Relaxed point defects in Cu2S5Al3PMg (P-4m2)

Each is one defect in a periodic cell, named by the atoms that it adds and removes. Nearby atoms may have rearranged, and its site needn't be the most stable one. Unless it was free, the lattice is the bulk crystal's, which may come from another functional.

One Al vacancy (Al23Cu16Mg8P8S40, charge -3), loosely relaxed in r2SCAN:
95
Lattice="7.5728 7.5728 0 -7.5728 7.5728 0 0 0 16.2251" pbc="T T T"
Cu -3.825 7.538 0.036
Cu -0.01 7.579 0.025
Cu 3.782 11.359 0.021
Cu 0.018 3.831 0.07
Cu 3.739 3.827 0.062
Cu -0.014 11.356 0.052
Cu 0.015 15.105 0.058
S -1.919 3.788 1.333
S 1.883 3.86 1.308
S -5.682 7.489 1.286
S -1.901 7.579 1.327
S 1.9 7.608 1.313
S 5.651 7.577 1.328
S 1.897 11.321 1.325
S -1.906 11.354 1.337
Al 1.923 5.641 2.54
Al -5.649 5.72 2.538
Al -1.947 5.688 2.619
Al 5.625 5.676 2.618
Al 1.94 9.462 2.628
Al -1.839 1.897 2.689
Al -2.032 9.465 2.701
P 0.118 1.903 3.88
S -3.804 5.663 3.92
S 3.77 5.691 3.92
S -3.821 9.475 3.913
S 3.796 9.473 3.925
P -0.005 5.679 3.969
P 0.003 9.475 3.974
P -0.005 13.245 3.966
Al -0.006 0.086 5.246
Cu -3.762 7.625 5.179
Cu 3.794 7.576 5.226
Cu -3.734 11.307 5.207
Al -0.005 3.704 5.267
Cu -3.776 3.786 5.253
Al -0.011 7.568 5.322
Al -0.008 11.368 5.34
S -1.881 3.791 6.629
S 1.888 3.8 6.602
S -5.687 7.561 6.568
S -1.883 7.561 6.61
S 1.888 7.574 6.592
S 5.689 7.569 6.591
S -1.875 11.375 6.649
S 1.889 11.359 6.626
Mg -5.69 9.453 8.034
Mg -1.872 1.878 8.075
Mg -5.701 5.71 8.075
Mg -1.87 5.683 8.1
Mg 1.873 5.679 8.077
Mg 5.709 5.709 8.101
Mg -1.883 9.451 8.085
Mg 1.875 9.452 8.088
S 0.016 1.894 9.62
S -3.794 5.69 9.602
S 0.007 5.68 9.649
S 3.784 5.687 9.6
S -3.8 9.463 9.589
S -0.001 9.466 9.636
S 3.787 9.463 9.594
S 0.012 13.259 9.651
Al 0.01 0.015 10.881
Al -3.798 7.582 10.859
Al -0.001 7.577 10.883
Al 3.785 7.577 10.858
Cu -3.787 3.787 10.976
Cu 0.016 3.776 11.008
Cu 3.767 3.783 10.973
Cu -0.002 11.357 11.013
P -1.907 7.58 12.245
P 5.677 7.579 12.243
S -1.892 3.776 12.296
S 1.899 3.776 12.337
P -5.674 7.585 12.271
P 1.899 7.574 12.255
S -1.913 11.349 12.296
S 1.899 11.362 12.31
Al -1.875 1.93 13.634
Al -1.897 5.639 13.606
Al 1.891 5.642 13.642
Al -1.915 9.505 13.637
Al 1.891 9.507 13.626
Al -1.892 13.211 13.606
Al 1.89 13.217 13.64
Al 1.891 1.93 13.687
S -0.015 1.902 14.943
S -3.774 5.657 14.885
S -0.019 5.69 14.888
S 3.801 5.683 14.884
S -3.778 9.477 14.938
S -0.006 9.479 14.901
S 3.789 9.478 14.893
S -0.017 13.223 14.892
Cu 3.784 7.576 16.222

One Al vacancy (Al23Cu16Mg8P8S40, charge -2, atomic moments summing to 0.9 μB), loosely relaxed in r2SCAN:
95
Lattice="7.5728 7.5728 0 -7.5728 7.5728 0 0 0 16.2251" pbc="T T T"
Cu -3.83 7.53 0.021
Cu -0.002 7.581 0.023
Cu 3.784 11.354 0.016
Cu 0.03 3.833 0.075
Cu 3.734 3.836 0.054
Cu -0.003 11.353 0.054
Cu 0.027 15.099 0.062
S -1.918 3.786 1.337
S 1.891 3.856 1.306
S -5.672 7.493 1.282
S -1.902 7.58 1.319
S 1.904 7.6 1.323
S 5.65 7.575 1.331
S 1.906 11.33 1.331
S -1.905 11.357 1.331
Al -5.657 5.722 2.548
Al 1.915 5.64 2.554
Al -1.933 5.689 2.61
Al 5.641 5.677 2.615
Al 1.934 9.464 2.627
Al -1.837 1.894 2.69
Al -2.009 9.466 2.677
S -3.851 9.475 3.847
P 0.118 1.908 3.878
S -3.797 5.682 3.92
S 3.776 5.673 3.924
S 3.792 9.472 3.929
P -0.006 5.676 3.972
P 0 9.469 3.975
P -0.002 13.251 3.973
Cu -3.767 7.654 5.15
Cu -3.777 3.795 5.237
Cu 3.794 7.57 5.215
Cu -3.753 11.279 5.175
Al -0.013 0.094 5.25
Al -0.011 3.702 5.273
Al -0.009 7.565 5.326
Al -0.006 11.368 5.339
S -1.887 3.792 6.624
S 1.887 3.79 6.601
S -5.688 7.57 6.564
S -1.892 7.572 6.601
S 1.888 7.576 6.59
S 5.686 7.569 6.59
S -1.883 11.364 6.635
S 1.887 11.361 6.621
Mg -1.878 1.879 8.083
Mg -5.699 5.713 8.081
Mg -1.875 5.686 8.102
Mg 1.872 5.678 8.082
Mg 5.702 5.704 8.103
Mg -5.692 9.451 8.057
Mg -1.883 9.453 8.103
Mg 1.88 9.454 8.096
S 0.009 1.894 9.626
S -3.793 5.69 9.603
S 0.004 5.679 9.644
S 3.781 5.683 9.601
S -3.799 9.465 9.599
S 0.003 9.467 9.638
S 3.788 9.462 9.602
S 0.008 13.257 9.644
Al 0.008 0.011 10.88
Al -3.797 7.58 10.864
Al 0.001 7.574 10.881
Al 3.784 7.572 10.86
Cu -3.788 3.788 10.978
Cu 0.012 3.779 11.009
Cu 3.771 3.786 10.98
Cu 0 11.359 11.012
P -1.904 7.577 12.25
P 5.678 7.579 12.248
S -1.894 3.778 12.301
S 1.897 3.779 12.337
P -5.677 7.584 12.274
P 1.898 7.574 12.26
S -1.907 11.351 12.303
S 1.899 11.361 12.315
Al -1.879 1.931 13.632
Al -1.895 5.638 13.607
Al 1.892 5.641 13.639
Al -1.909 9.504 13.633
Al 1.891 9.506 13.627
Al -1.89 13.212 13.607
Al 1.888 13.217 13.636
Al 1.89 1.931 13.677
S -0.016 1.901 14.945
S -3.776 5.654 14.892
S -0.015 5.685 14.903
S 3.8 5.683 14.895
S -3.776 9.48 14.938
S -0.004 9.48 14.912
S 3.789 9.477 14.902
S -0.015 13.225 14.906
Cu 3.782 7.579 16.221

One interstitial S atom (Al24Cu16Mg8P8S41, charge -2), loosely relaxed in r2SCAN:
97
Lattice="7.5728 7.5728 0 -7.5728 7.5728 0 0 0 16.2251" pbc="T T T"
Cu -0.004 3.775 0.027
Cu 3.771 3.775 0.018
Cu 3.748 11.348 0.007
Cu -0.034 11.348 0.057
S 5.638 7.473 1.244
S -1.934 7.646 1.243
S -1.922 3.774 1.28
S 1.885 3.775 1.332
S 1.882 7.538 1.286
S -5.692 7.58 1.288
S -1.931 11.346 1.347
S 1.877 11.345 1.334
Al -1.948 5.738 2.486
Al 5.625 9.383 2.486
Al 5.617 5.649 2.645
Al -5.665 5.698 2.587
Al 1.891 5.663 2.629
Al 1.91 9.419 2.587
Al -5.684 9.458 2.627
Al -1.955 9.47 2.644
S -3.756 5.744 3.813
S 3.818 9.375 3.814
P -0.1 1.822 3.897
P -0.101 5.725 3.897
S 3.743 5.663 3.924
S -3.831 9.454 3.921
P 0.008 9.457 3.978
P 0.007 13.239 3.979
Cu -3.393 3.774 4.898
Al -0.411 3.774 5.156
Cu 3.369 3.764 5.181
Cu -3.818 7.555 5.277
Cu 3.753 7.561 5.278
Al 0.421 11.348 5.311
Al -0.023 7.562 5.391
Al 7.549 7.56 5.394
S 2.441 11.347 6.292
S 1.37 3.773 6.371
S 5.656 7.451 6.634
S -5.708 7.554 6.632
S 1.863 7.566 6.633
S -1.916 7.67 6.633
S -1.998 3.777 6.703
S -3.487 11.351 7.322
S -0.353 11.345 7.356
Mg 2.135 5.463 7.978
Mg 1.681 9.649 7.99
Mg -5.444 9.657 7.979
Mg 1.682 13.045 7.99
Mg -1.89 5.742 8.135
Mg 5.682 9.383 8.132
Mg -1.96 9.65 8.19
Mg -1.955 13.046 8.192
S 0.079 1.907 9.563
S -3.88 5.64 9.552
S 0.082 5.644 9.562
S 3.693 9.485 9.552
S 3.767 5.771 9.802
S -3.81 9.354 9.799
S -0.03 9.37 9.769
S -0.028 13.327 9.771
Al 0.009 0.088 10.899
Cu -0.032 3.777 10.939
Al -3.829 7.449 10.911
Al 0.006 7.464 10.897
Al 3.74 7.677 10.912
Cu 3.775 11.35 10.944
Cu 3.749 3.774 11.024
Cu -0.008 11.348 11.014
S -1.912 3.773 12.312
S 1.842 3.773 12.33
P -1.91 7.502 12.281
P -5.699 7.554 12.32
P 1.869 7.567 12.322
P 5.663 7.62 12.277
S -1.913 11.349 12.324
S 1.897 11.349 12.33
Al -1.905 1.939 13.636
Al 1.879 1.926 13.627
Al -1.905 5.608 13.636
Al 1.879 5.621 13.625
Al -1.907 9.476 13.59
Al 1.855 9.503 13.632
Al -1.907 13.22 13.59
Al 1.855 13.192 13.633
S -0.012 1.896 14.935
S 3.777 5.635 14.896
S -3.812 5.65 14.917
S -0.012 5.652 14.934
S -3.795 9.486 14.898
S -0.032 9.487 14.923
S 3.76 9.472 14.917
S -0.032 13.209 14.924
Cu 3.746 7.546 16.163
Cu -3.828 7.575 16.165
Cu -0.011 7.575 16.205
Cu -0.013 15.12 16.207

One interstitial S atom (Al24Cu16Mg8P8S41, charge -1, atomic moments summing to 0.7 μB), relaxed in r2SCAN:
97
Lattice="7.5728 7.5728 0 -7.5728 7.5728 0 0 0 16.2251" pbc="T T T"
Cu -0.014 3.776 0.012
Cu 3.766 3.776 0.014
Cu -0.032 11.347 0.044
Cu 3.761 11.347 0.011
S -1.913 3.774 1.297
S 1.877 3.775 1.315
S 5.663 7.514 1.276
S -5.691 7.57 1.266
S -1.909 7.606 1.275
S 1.883 7.551 1.267
S -1.93 11.347 1.335
S 1.879 11.346 1.321
Al -1.924 5.702 2.54
Al 5.648 9.418 2.54
Al -5.648 5.695 2.57
Al 1.9 5.678 2.587
Al 5.632 5.655 2.624
Al -5.672 9.444 2.585
Al 1.923 9.425 2.571
Al -1.94 9.466 2.622
S -3.761 5.732 3.832
S 3.811 9.387 3.832
P -0.035 1.857 3.934
P -0.036 5.69 3.937
S 3.744 5.699 3.888
S -3.827 9.421 3.887
P 0.018 9.462 3.964
P 0.019 13.232 3.963
Cu -3.44 3.773 4.935
Cu 3.437 3.77 5.073
Al -0.139 3.773 5.276
Cu -3.811 7.553 5.272
Cu 3.763 7.568 5.272
Al 0.451 11.347 5.29
Al -0.018 7.57 5.365
Al -0.019 15.125 5.365
S 2.429 11.347 6.39
S -1.891 3.776 6.637
S 1.644 3.774 6.579
S -5.714 7.514 6.615
S 5.665 7.499 6.61
S -1.909 7.624 6.608
S 1.86 7.607 6.615
S -3.035 11.348 6.978
S -0.363 11.347 7.325
Mg 1.696 9.624 8.038
Mg 1.695 13.071 8.038
Mg -1.943 5.711 8.113
Mg 1.913 5.667 8.099
Mg 5.631 9.413 8.114
Mg -5.662 9.454 8.1
Mg -1.939 9.54 8.174
Mg -1.939 13.155 8.173
S -0.03 1.895 9.622
S -3.893 5.652 9.568
S -0.029 5.655 9.619
S 3.68 9.47 9.569
S 3.727 5.722 9.713
S -3.847 9.401 9.713
S -0.048 9.375 9.767
S -0.048 13.32 9.767
Al -0.035 0.058 10.937
Al -3.855 7.496 10.885
Al -0.035 7.49 10.935
Al 3.715 7.626 10.887
Cu -0.048 3.777 10.993
Cu 3.731 3.774 11.006
Cu -0.032 11.348 11.019
Cu 3.742 11.349 10.955
S -1.946 3.774 12.312
S 1.838 3.773 12.33
P -1.956 7.518 12.28
P -5.712 7.563 12.31
P 1.857 7.559 12.311
P 5.615 7.602 12.28
S -1.94 11.346 12.322
S 1.87 11.347 12.33
Al -1.935 1.936 13.634
Al 1.867 1.926 13.634
Al -1.934 5.611 13.633
Al 1.867 5.622 13.632
Al -1.93 9.481 13.601
Al 1.848 9.499 13.632
Al -1.929 13.211 13.599
Al 1.846 13.195 13.631
S -0.034 1.896 14.92
S 3.764 5.642 14.909
S -3.827 5.65 14.921
S -0.033 5.653 14.919
S -3.809 9.479 14.91
S -0.046 9.483 14.914
S 3.747 9.47 14.923
S -0.046 13.212 14.915
Cu -3.797 7.568 16.186
Cu -0.016 7.572 16.194
Cu 3.776 7.551 16.187
Cu -0.018 15.123 16.194

One interstitial P atom (Al24Cu16Mg8P9S40, charge +1), loosely relaxed in r2SCAN:
97
Lattice="7.5728 7.5728 0 -7.5728 7.5728 0 0 0 16.2251" pbc="T T T"
Cu -0.002 7.585 0.027
Cu -0.003 11.344 0.06
Cu -0.003 4.133 0.317
Cu -0.001 14.784 0.316
P -0.002 1.887 0.821
S -2.052 4.016 1.342
S 2.047 4.017 1.341
S -5.517 7.337 1.329
S 5.512 7.336 1.329
S -1.896 7.615 1.322
S 1.891 7.616 1.323
S -1.895 11.312 1.339
S 1.89 11.312 1.339
Al -5.669 9.463 2.404
Al 5.665 9.461 2.404
Al -1.976 5.812 2.706
Al 1.972 5.812 2.706
Al -1.937 9.46 2.652
Al 1.935 9.461 2.652
Al -1.978 13.121 2.708
Al 1.974 13.121 2.707
S -3.857 9.467 3.841
S 3.855 9.466 3.842
P 0 1.895 3.874
S -3.787 5.672 4.04
P -0.002 5.71 3.994
S 3.783 5.672 4.041
P -0.001 9.469 4.007
P -0.001 13.207 3.994
Cu -3.806 7.637 5.242
Cu 3.8 7.637 5.243
Al -0.001 0.009 5.296
Al -0.001 3.771 5.312
Cu -3.807 11.288 5.266
Cu 3.803 11.288 5.267
Al -0.002 7.584 5.392
Al -0.002 11.345 5.408
S -1.871 3.771 6.602
S 1.869 3.771 6.604
S -5.702 7.584 6.574
S -1.913 7.583 6.601
S 1.909 7.582 6.602
S 5.7 7.585 6.573
S -1.911 11.349 6.631
S 1.908 11.349 6.631
Mg -1.874 1.879 8.099
Mg 1.871 1.879 8.099
Mg -5.697 5.701 8.099
Mg -1.884 5.679 8.095
Mg 1.881 5.68 8.096
Mg 5.694 5.702 8.098
Mg -1.888 9.454 8.127
Mg 1.885 9.454 8.128
S -0.002 1.899 9.635
S -3.789 5.674 9.605
S -0.002 5.68 9.63
S 3.786 5.674 9.605
S -3.803 9.463 9.61
S -0.002 9.474 9.643
S 3.8 9.464 9.611
S -0.002 13.262 9.642
Al -3.786 7.568 10.845
Al 3.783 7.568 10.846
Al -0.002 0.015 10.865
Al -0.002 7.574 10.862
Cu -3.782 3.784 10.978
Cu -0.001 3.788 10.975
Cu 3.779 3.782 10.976
Cu -0.002 11.367 11.001
P -1.899 7.576 12.244
P 1.896 7.577 12.244
S -1.885 3.781 12.304
S 1.883 3.781 12.304
P -5.677 7.574 12.252
P 5.674 7.574 12.253
S -1.902 11.354 12.3
S 1.898 11.354 12.3
Al -1.9 5.647 13.591
Al 1.898 5.647 13.591
Al -5.562 9.506 13.579
Al -1.87 9.504 13.607
Al 1.867 9.504 13.608
Al 5.557 9.506 13.579
Al -1.9 13.206 13.594
Al 1.898 13.206 13.593
S -0.004 1.904 14.876
S -3.787 5.667 14.864
S -0.001 5.705 14.899
S 3.784 5.668 14.865
S -3.756 9.481 14.932
S -0.002 9.477 14.922
S 3.751 9.481 14.932
S -0.001 13.196 14.902
Cu -3.725 7.547 16.169
Cu 3.721 7.547 16.171
Cu -3.728 11.39 16.205
Cu 3.723 11.391 16.207

One interstitial P atom (Al24Cu16Mg8P9S40, charge +3), loosely relaxed in r2SCAN:
97
Lattice="7.5728 7.5728 0 -7.5728 7.5728 0 0 0 16.2251" pbc="T T T"
Cu -0.072 3.821 0.012
Cu -3.783 7.394 0.05
Cu 7.519 7.55 0.001
Cu 3.781 11.335 0.004
Cu 0.058 11.396 0.014
Cu 3.773 3.96 0.072
P -3.793 9.46 0.894
S -1.93 3.732 1.329
S 1.775 3.993 1.325
S -5.789 7.377 1.313
S -1.769 7.366 1.307
S 1.923 7.623 1.32
S 5.65 7.617 1.314
S 1.919 11.316 1.329
S -1.788 11.551 1.321
Al -5.66 9.472 2.484
Al -1.916 9.455 2.48
Al -1.898 5.565 2.668
Al 1.898 5.796 2.674
Al 5.672 5.791 2.671
Al 1.919 9.468 2.655
Al 5.653 9.46 2.655
Al 1.9 13.144 2.674
S -3.785 5.666 3.941
S 3.786 5.688 3.944
S -3.787 9.457 3.881
P -0.041 9.462 3.947
P 0.039 1.897 3.952
P -0.002 5.684 4.037
S 3.786 9.465 3.963
P -0.002 13.245 4.037
Cu -3.788 7.589 5.244
Cu -3.789 11.327 5.228
Cu 3.788 7.575 5.275
Cu 3.785 11.355 5.274
Al 0.033 3.769 5.376
Al -7.541 7.593 5.365
Al -0.033 7.595 5.375
Al -0.036 11.331 5.376
S -1.876 3.774 6.609
S 1.92 3.772 6.62
S -5.655 7.579 6.603
S -1.924 7.581 6.606
S 1.878 7.583 6.593
S 5.698 7.585 6.59
S 1.873 11.349 6.609
S -1.925 11.355 6.618
Mg -1.885 1.885 8.128
Mg -1.881 5.681 8.115
Mg 1.875 5.688 8.11
Mg 5.69 5.694 8.113
Mg -5.687 9.455 8.131
Mg -1.887 9.462 8.127
Mg 1.876 9.458 8.125
Mg 1.88 13.255 8.117
S 0 1.903 9.645
S -3.786 5.683 9.618
S -0.002 5.668 9.644
S 3.781 5.68 9.608
S -3.785 9.47 9.621
S -0.006 9.473 9.648
S 3.781 9.467 9.615
S -0.003 13.241 9.644
Al -3.795 7.581 10.849
Al 3.789 7.573 10.849
Al -0.001 7.57 10.859
Al 7.565 7.573 10.855
Cu -3.787 3.788 10.97
Cu 0.008 3.787 11.017
Cu 3.783 3.786 10.951
Cu -0.01 11.358 11.019
P -1.905 7.578 12.248
P 1.896 7.576 12.236
P 5.678 7.576 12.244
S -1.902 3.786 12.3
S 1.912 3.779 12.317
P -5.683 7.574 12.252
S -1.917 11.352 12.317
S 1.899 11.359 12.299
Al -1.922 1.928 13.591
Al 1.749 1.925 13.571
Al -1.881 5.643 13.58
Al 1.875 5.659 13.581
Al -1.756 9.498 13.573
Al 1.912 9.498 13.59
Al -1.883 13.23 13.586
Al 1.875 13.213 13.585
S -0.052 1.908 14.946
S -3.788 5.622 14.883
S -0.003 5.667 14.881
S 3.78 5.714 14.885
S -3.791 9.48 14.887
S 3.78 9.477 14.898
S -0.004 13.245 14.886
S 0.044 9.483 14.95
Cu 0.074 7.541 16.217
Cu 3.784 7.597 16.214

One interstitial P atom (Al24Cu16Mg8P9S40, charge -1), loosely relaxed in r2SCAN:
97
Lattice="7.5728 7.5728 0 -7.5728 7.5728 0 0 0 16.2251" pbc="T T T"
Cu 0.007 3.738 0.034
Cu 0.002 7.554 0.01
Cu -0.006 11.312 0.033
Cu -0.001 15.128 0.009
S -1.913 3.794 1.28
S 1.921 3.781 1.288
S -5.661 7.592 1.29
S -1.912 7.592 1.289
S 1.916 7.58 1.287
S 5.657 7.581 1.287
S -1.922 11.353 1.288
S 1.912 11.366 1.281
Al -5.635 5.695 2.566
Al -1.938 5.695 2.566
Al 1.945 5.676 2.565
Al 5.628 5.676 2.565
Al -5.652 9.48 2.598
Al -1.922 9.479 2.597
Al 1.955 9.482 2.573
Al 5.619 9.483 2.572
P -0.043 1.939 3.919
S -3.787 5.664 3.868
P 0.009 5.686 3.883
S 3.787 5.701 3.881
S -3.786 9.496 3.879
P 0.043 9.513 3.918
S 3.787 9.5 3.904
P -0.009 13.257 3.884
Cu -3.786 7.576 5.145
Cu 3.786 3.811 5.219
Al 0.077 7.587 5.24
Cu 3.786 7.592 5.214
Al 7.496 7.585 5.241
Cu -3.786 3.807 5.284
Al -0.063 3.836 5.319
Al 0.063 11.408 5.321
S -5.751 7.6 6.384
S -1.822 7.598 6.382
S 1.842 3.826 6.508
S -1.843 11.398 6.508
S -1.899 3.896 6.646
S 1.903 7.606 6.574
S 5.668 7.606 6.574
S 1.9 11.47 6.646
Mg -5.693 9.444 7.985
Mg -1.883 9.442 7.982
Mg -1.868 1.944 8.095
Mg 1.863 5.675 8.078
Mg 1.865 9.518 8.095
Mg -1.861 13.248 8.078
Mg -5.544 5.941 8.16
Mg -2.026 5.939 8.16
P -3.786 8.12 9.092
S -3.787 10.297 9.254
S 0.034 1.884 9.608
S -0.042 5.691 9.593
S 3.787 5.778 9.574
S 3.785 9.41 9.588
S -0.038 9.458 9.607
S 0.043 13.263 9.592
S -3.785 5.232 9.717
Al -7.549 7.561 10.846
Al -0.026 7.563 10.846
Al 3.786 7.588 10.877
Cu -0.01 3.79 10.951
Al -3.786 7.109 11.046
Cu 0.01 11.363 10.951
Cu 3.788 4.004 11.115
Cu 3.787 11.061 11.173
P 1.879 7.555 12.245
P 5.692 7.556 12.246
S 1.866 3.77 12.312
P -5.708 7.494 12.315
P -1.864 7.492 12.317
S -1.865 11.343 12.313
S -1.848 3.744 12.356
S 1.849 11.316 12.356
Al -1.872 1.886 13.63
Al 1.883 5.626 13.605
Al -5.671 9.47 13.602
Al -1.899 9.469 13.603
Al 1.873 9.458 13.629
Al -1.883 13.199 13.605
Al -1.847 5.592 13.677
Al 1.847 13.166 13.675
S 0.021 1.872 14.918
S -3.787 5.653 14.905
S 3.787 5.662 14.876
S -0.019 9.444 14.919
S 3.786 9.449 14.89
S -3.785 9.466 14.885
S 0.035 5.635 14.96
S -0.034 13.208 14.96
Cu -3.787 7.565 16.18
Cu 3.786 7.552 16.18
Cu 3.786 11.335 16.194
Cu -3.786 11.355 16.185

One interstitial P atom (Al24Cu16Mg8P9S40, charge -3), loosely relaxed in r2SCAN:
97
Lattice="7.5728 7.5728 0 -7.5728 7.5728 0 0 0 16.2251" pbc="T T T"
Cu -3.786 3.785 -0.001
Cu 3.787 3.786 -0.001
Cu -3.818 7.572 0.013
Cu 0 7.572 0
Cu 3.82 7.572 0.014
S -1.882 3.745 1.301
S 1.88 3.744 1.3
S -5.69 7.572 1.346
S -1.901 7.572 1.292
S 1.901 7.572 1.291
S 5.69 7.572 1.348
S -1.882 11.399 1.301
S 1.881 11.4 1.3
Al -1.905 5.655 2.566
Al 1.906 5.654 2.564
Al -1.905 9.489 2.566
Al 1.906 9.49 2.564
Al -5.676 5.69 2.668
Al 5.677 5.69 2.669
Al -5.676 9.454 2.668
Al 5.677 9.454 2.669
S -3.736 5.615 3.845
S 3.736 5.613 3.844
S -3.737 9.529 3.845
S 3.736 9.531 3.844
P 0.001 5.654 3.949
P 0.001 9.49 3.949
P 0.001 1.837 4.072
P 0 13.307 4.073
Cu -3.514 7.572 4.979
Cu 3.515 7.572 4.972
Cu -3.787 3.787 5.285
Cu 3.786 3.785 5.285
Al 0.001 7.572 5.309
Al 0.001 3.765 5.385
Al 0.001 11.379 5.384
Al 0.001 0 5.734
S -5.281 7.572 6.299
S 5.28 7.571 6.296
S -1.891 3.756 6.635
S 1.891 3.756 6.637
S -1.837 7.572 6.576
S 1.84 7.572 6.575
S -1.89 11.388 6.635
S 1.891 11.388 6.637
Mg -1.736 1.743 8.112
Mg 1.732 1.74 8.112
Mg -1.9 5.673 8.11
Mg 1.899 5.674 8.11
P 7.569 7.571 8.131
Mg -1.9 9.47 8.11
Mg 1.899 9.47 8.11
Mg -1.736 13.4 8.112
Mg 1.733 13.403 8.113
S -3.82 5.682 9.581
S 0 5.737 9.64
S 3.819 5.68 9.581
S 0 9.408 9.64
S -3.82 9.462 9.581
S 3.819 9.464 9.581
S 0 2.312 9.919
S 0.001 12.831 9.92
Al 7.572 7.571 10.492
Al -3.812 7.572 10.832
Al 3.813 7.572 10.829
Cu -3.786 3.786 10.942
Al 0.002 7.572 10.909
Cu -3.786 11.357 10.942
Cu 0.002 4.076 11.246
Cu 0.002 11.068 11.248
P -5.741 7.572 12.148
P 5.74 7.572 12.148
P -1.92 7.572 12.266
P 1.924 7.571 12.266
S -1.956 3.835 12.376
S 1.958 3.835 12.377
S -1.957 11.308 12.376
S 1.958 11.308 12.377
Al -1.881 1.897 13.551
Al 1.884 1.897 13.551
Al -1.881 13.247 13.551
Al 1.884 13.248 13.551
Al -1.916 5.668 13.651
Al 1.918 5.668 13.652
Al -1.916 9.475 13.651
Al 1.918 9.474 13.651
S 0.001 1.886 14.872
S -3.826 5.69 14.921
S 0 5.672 14.927
S 3.828 5.692 14.92
S -3.825 9.454 14.921
S 0 9.472 14.927
S 3.828 9.452 14.92
S 0.001 13.258 14.872
Cu -0.002 3.756 16.212
Cu 7.572 7.572 16.222
Cu -0.002 11.388 16.212

One interstitial P atom (Al24Cu16Mg8P9S40, charge -2, atomic moments summing to 0.6 μB), loosely relaxed in r2SCAN:
97
Lattice="7.5728 7.5728 0 -7.5728 7.5728 0 0 0 16.2251" pbc="T T T"
Cu -3.786 3.785 0.003
Cu 3.786 3.786 0.003
Cu -3.81 7.572 0.005
Cu 3.81 7.572 0.004
Cu 7.571 7.572 0.004
S -1.884 3.75 1.302
S 1.883 3.75 1.301
S -5.684 7.572 1.337
S -1.9 7.572 1.291
S 1.9 7.572 1.291
S 5.683 7.572 1.339
S -1.884 11.394 1.302
S 1.883 11.394 1.301
Al -1.908 5.658 2.566
Al 1.909 5.658 2.565
Al -1.909 9.486 2.566
Al 1.909 9.486 2.565
Al -5.669 5.689 2.655
Al 5.67 5.689 2.656
Al -5.669 9.455 2.655
Al 5.67 9.455 2.656
S -3.743 5.621 3.85
S 3.743 5.621 3.85
S -3.743 9.523 3.85
S 3.743 9.523 3.85
P 0.001 5.658 3.946
P 0.001 9.486 3.945
P 0.001 1.844 4.054
P 0.001 13.299 4.054
Cu -3.58 7.572 5.003
Cu 3.581 7.572 5.002
Cu -3.787 3.786 5.278
Cu 3.786 3.785 5.278
Al 0.001 7.572 5.306
Al 0 3.77 5.371
Al 0 11.373 5.37
Al -7.572 7.572 5.671
S -5.352 7.572 6.332
S 5.352 7.572 6.332
S -1.89 3.752 6.628
S 1.89 3.752 6.629
S -1.855 7.572 6.561
S 1.856 7.572 6.562
S -1.89 11.391 6.627
S 1.89 11.392 6.628
Mg -1.9 5.676 8.094
Mg 1.9 5.676 8.094
Mg -5.79 5.807 8.124
Mg 5.789 5.806 8.123
Mg -5.791 9.336 8.124
Mg 5.791 9.337 8.124
Mg -1.9 9.467 8.093
Mg 1.9 9.467 8.094
P -0.001 15.142 8.345
S -3.804 5.681 9.589
S 3.804 5.681 9.59
S 0 5.751 9.616
S 0 9.394 9.616
S -3.804 9.462 9.589
S 3.804 9.463 9.589
S -0.001 2.331 9.854
S -0.001 12.812 9.854
Al 0 -0.001 10.624
Al -3.797 7.572 10.837
Al 3.798 7.572 10.836
Al 0 7.572 10.901
Cu -3.786 3.786 10.951
Cu -3.786 11.358 10.951
Cu 0.001 4.101 11.203
Cu 0.001 11.043 11.203
P -5.717 7.572 12.173
P 5.718 7.572 12.174
P -1.911 7.572 12.267
P 1.912 7.572 12.266
S -1.943 3.824 12.36
S 1.945 3.824 12.361
S -1.944 11.32 12.36
S 1.945 11.32 12.361
Al -1.883 1.905 13.569
Al 1.884 1.905 13.569
Al -1.912 5.664 13.646
Al 1.914 5.664 13.646
Al -1.912 9.48 13.646
Al 1.914 9.48 13.646
Al -1.883 13.239 13.569
Al 1.884 13.239 13.57
S 0.001 1.887 14.881
S -3.818 5.685 14.915
S 0.001 5.67 14.92
S 3.82 5.685 14.915
S -3.818 9.459 14.915
S 0.001 9.474 14.92
S 3.819 9.459 14.914
S 0 13.256 14.881
Cu -0.002 3.763 16.217
Cu 0 7.572 16.221
Cu -0.002 11.381 16.217
